Relaxed structures: P-3m1 PtSe2(0001) on Fm-3m Rb2Se(111)

7 cells of PtSe2(0001) on 3 of Rb2Se(111), with [5-4-10] along [1-21]; the film is strained by −0.8% and −0.8% in the plane and +1.3% along its normal. The learned potential PET-MAD placed the film on the substrate, for up to three pairs of terminations. DFT then relaxed up to 6 Å on each side of the interface, with the rest of the substrate held and the rest of the film rigid, and the same atoms of each slab alone.

The interface (21 Pt, 24 Rb and 54 Se atoms), relaxed in r2SCAN+rVV10:
99
Lattice="0 9.789 0 -8.4775 -4.8945 0 0 0 46.08" pbc="T T F"
Rb -2.828 -1.625 6.731
Rb -5.654 3.27 6.731
Rb -0.003 3.27 6.731
Se -5.654 0.01 7.903
Se -0.003 0.01 7.903
Se -2.828 4.905 7.903
Rb -5.651 -3.257 9.11
Rb -2.825 1.638 9.11
Rb 0.001 6.532 9.11
Rb -5.652 0 11.405
Rb 0 0 11.405
Rb -2.826 4.894 11.405
Se -5.652 -3.263 12.559
Se -2.826 1.631 12.559
Se 0 6.526 12.559
Rb -2.826 -1.631 13.712
Rb -5.652 3.263 13.712
Rb 0 3.263 13.712
Rb -5.652 -3.263 16.02
Rb -2.826 1.631 16.02
Rb 0 6.526 16.02
Se -2.826 -1.631 17.173
Se -5.652 3.263 17.173
Se 0 3.263 17.173
Rb -5.652 0 18.327
Rb 0 0 18.327
Rb -2.826 4.894 18.327
Rb -8.457 -1.667 20.67
Rb -2.828 -1.627 20.663
Rb -5.608 3.259 20.669
Se -8.453 4.898 21.747
Se -2.821 4.874 21.746
Se -5.618 -0.022 21.753
Rb -8.467 1.621 22.737
Rb -2.795 1.615 23.058
Rb -5.622 6.509 23.051
Se -5.966 -1.184 25.978
Se -2.327 -0.51 25.969
Se -8.386 1.604 26.036
Se -4.775 2.307 25.972
Se -1.11 3.016 25.966
Se -7.184 5.094 25.979
Se -3.539 5.797 25.976
Pt -7.582 -2.589 27.308
Pt -3.949 -1.891 27.31
Pt -6.366 0.908 27.324
Pt -2.738 1.608 27.285
Pt -5.161 4.404 27.31
Pt -1.529 5.097 27.319
Pt -0.32 8.602 27.321
Se -7.984 -0.497 28.629
Se -4.341 0.218 28.613
Se -0.732 0.914 28.611
Se -6.773 3.014 28.632
Se -3.14 3.694 28.613
Se -5.564 6.502 28.615
Se -1.938 7.2 28.629
Se -5.965 -1.174 31.378
Se -2.332 -0.475 31.378
Se -8.387 1.623 31.378
Se -4.754 2.322 31.378
Se -1.121 3.021 31.378
Se -7.176 5.119 31.378
Se -3.543 5.818 31.378
Pt -7.58 -2.572 32.698
Pt -3.947 -1.873 32.698
Pt -6.369 0.924 32.698
Pt -2.736 1.623 32.698
Pt -5.158 4.42 32.698
Pt -1.524 5.119 32.698
Pt -0.313 8.615 32.698
Se -7.984 -0.475 34.018
Se -4.35 0.224 34.018
Se -0.717 0.924 34.018
Se -6.772 3.021 34.018
Se -3.139 3.72 34.018
Se -5.561 6.517 34.018
Se -1.928 7.217 34.018
Se -5.967 -1.176 36.742
Se -2.334 -0.477 36.742
Se -8.389 1.621 36.742
Se -4.756 2.32 36.742
Se -1.123 3.019 36.742
Se -7.178 5.117 36.742
Se -3.545 5.816 36.742
Pt -7.582 -2.576 38.044
Pt -3.949 -1.877 38.044
Pt -6.371 0.92 38.044
Pt -2.738 1.619 38.044
Pt -5.16 4.416 38.044
Pt -1.527 5.115 38.044
Pt -0.316 8.611 38.044
Se -7.986 -0.479 39.368
Se -4.352 0.22 39.368
Se -0.719 0.92 39.368
Se -6.775 3.017 39.368
Se -3.141 3.716 39.368
Se -5.564 6.513 39.368
Se -1.93 7.212 39.368

The strained slab of P-3m1 PtSe2(0001) alone (21 Pt and 42 Se atoms), relaxed in r2SCAN+rVV10:
63
Lattice="0 9.789 0 -8.4775 -4.8945 0 0 0 26.88" pbc="T T F"
Se -5.964 -1.194 6.77
Se -2.33 -0.496 6.77
Se -8.385 1.603 6.769
Se -4.752 2.302 6.77
Se -1.119 3.001 6.769
Se -7.174 5.098 6.769
Se -3.541 5.798 6.769
Pt -7.578 -2.593 8.096
Pt -3.944 -1.894 8.097
Pt -6.367 0.903 8.097
Pt -2.732 1.602 8.096
Pt -5.155 4.399 8.096
Pt -1.522 5.099 8.096
Pt -0.311 8.594 8.096
Se -7.983 -0.496 9.399
Se -4.349 0.204 9.399
Se -0.716 0.902 9.4
Se -6.771 3.001 9.4
Se -3.138 3.7 9.399
Se -5.56 6.497 9.4
Se -1.927 7.196 9.4
Se -5.968 -1.191 12.122
Se -2.335 -0.491 12.122
Se -8.39 1.606 12.122
Se -4.757 2.305 12.122
Se -1.124 3.005 12.122
Se -7.179 5.102 12.122
Se -3.546 5.801 12.122
Pt -7.583 -2.589 13.442
Pt -3.95 -1.89 13.442
Pt -6.372 0.907 13.442
Pt -2.738 1.606 13.442
Pt -5.161 4.403 13.442
Pt -1.527 5.102 13.442
Pt -0.316 8.598 13.442
Se -7.986 -0.492 14.762
Se -4.353 0.208 14.762
Se -0.72 0.907 14.762
Se -6.775 3.005 14.762
Se -3.142 3.704 14.762
Se -5.564 6.501 14.762
Se -1.931 7.2 14.762
Se -5.97 -1.193 17.486
Se -2.337 -0.493 17.486
Se -8.392 1.604 17.486
Se -4.759 2.304 17.486
Se -1.125 3.003 17.486
Se -7.181 5.1 17.486
Se -3.548 5.8 17.486
Pt -7.585 -2.593 18.788
Pt -3.952 -1.894 18.788
Pt -6.374 0.903 18.788
Pt -2.741 1.603 18.788
Pt -5.163 4.399 18.788
Pt -1.53 5.099 18.788
Pt -0.319 8.595 18.788
Se -7.989 -0.496 20.111
Se -4.355 0.203 20.111
Se -0.722 0.903 20.111
Se -6.777 3 20.111
Se -3.144 3.7 20.111
Se -5.566 6.496 20.111
Se -1.933 7.196 20.111
